Relaxed crystal structures

Rb3As7 (R3m), relaxed in HSEsol:
{"group": "R3m", "cell": {"a": 10.229, "c": 12.084}, "sites": [["Rb", "9b", 0.8327, 0.1673, 0.136], ["As", "3a", 0, 0, 0.6161], ["As", "9b", 0.1209, 0.8791, 0.5276], ["As", "9b", 0.0813, 0.9187, 0.3429]]}

Rb3As7 (Cm), relaxed in HSEsol:
{"group": "Cm", "cell": {"a": 8.941, "b": 11.81, "c": 7.521, "beta": 116.19}, "sites": [["Rb", "4b", 0.454, 0.2913, 0.686], ["Rb", "2a", 0.7339, 0, 0.1076], ["As", "2a", 0.6233, 0, 0.5718], ["As", "4b", 0.5561, 0.1587, 0.3484], ["As", "2a", 0.3964, 0, 0.663], ["As", "4b", 0.2833, 0.1051, 0.1352], ["As", "2a", 0.1783, 0, 0.3423]]}

RbAs (P3121), relaxed in HSEsol:
{"group": "P3_121", "cell": {"a": 6.649, "c": 5.561}, "sites": [["Rb", "3b", 0.4169, 0, "5/6"], ["As", "3a", 0.1414, 0, "1/3"]]}

Rb2LiAs7 (R3), relaxed in HSEsol:
{"group": "R3", "cell": {"a": 7.579, "c": 19.118}, "sites": [["Rb", "3a", 0, 0, 0.446], ["Rb", "3a", 0, 0, 0.6471], ["Li", "3a", 0, 0, 0.9017], ["As", "3a", 0, 0, 0.2662], ["As", "9b", 0.3012, 0.2507, 0.2095], ["As", "9b", 0.2088, 0.1587, 0.0922]]}

Rb2NaAs7 (R3), relaxed in HSEsol:
{"group": "R3", "cell": {"a": 7.855, "c": 18.786}, "sites": [["Rb", "3a", 0, 0, 0.446], ["Rb", "3a", 0, 0, 0.6526], ["Na", "3a", 0, 0, 0.9223], ["As", "3a", 0, 0, 0.2643], ["As", "9b", 0.2847, 0.2534, 0.2074], ["As", "9b", 0.1969, 0.1641, 0.0884]]}

Rb2LiAs7 (Cm), relaxed in HSEsol:
{"group": "Cm", "cell": {"a": 7.422, "b": 12.569, "c": 6.621, "beta": 111.69}, "sites": [["Rb", "4b", 0, 0.2092, 0], ["Li", "2a", 0.0889, 0, 0.5826], ["As", "2a", 0.3294, 0, 0.3367], ["As", "2a", 0.3817, 0, 0.0067], ["As", "2a", 0.7334, 0, 0.1585], ["As", "4b", 0.101, 0.4015, 0.5981], ["As", "4b", 0.3086, 0.3549, 0.4135]]}

Rb2AgAs7 (R3), relaxed in HSEsol:
{"group": "R3", "cell": {"a": 7.54, "c": 19.488}, "sites": [["Rb", "3a", 0, 0, 0.446], ["Rb", "3a", 0, 0, 0.6521], ["Ag", "3a", 0, 0, 0.8871], ["As", "3a", 0, 0, 0.269], ["As", "9b", 0.2963, 0.2645, 0.2125], ["As", "9b", 0.2068, 0.1641, 0.0972]]}

Rb2KAs7 (R3), relaxed in HSEsol:
{"group": "R3", "cell": {"a": 8.124, "c": 19.337}, "sites": [["Rb", "3a", 0, 0, 0.44], ["Rb", "3a", 0, 0, 0.6504], ["K", "3a", 0, 0, 0.9233], ["As", "3a", 0, 0, 0.2619], ["As", "9b", 0.2553, 0.2676, 0.2063], ["As", "9b", 0.1767, 0.1776, 0.091]]}

Rb2LiAs7 (Cm), relaxed in HSEsol:
{"group": "Cm", "cell": {"a": 9.776, "b": 12.147, "c": 7.228, "beta": 120.11}, "sites": [["Rb", "4b", 0, 0.2176, 0], ["Li", "2a", 0.4253, 0, 0.6005], ["As", "2a", 0.2959, 0, 0.1073], ["As", "2a", 0.4751, 0, 0.976], ["As", "2a", 0.7185, 0, 0.2946], ["As", "4b", 0.1627, 0.3963, 0.5433], ["As", "4b", 0.394, 0.1552, 0.3479]]}
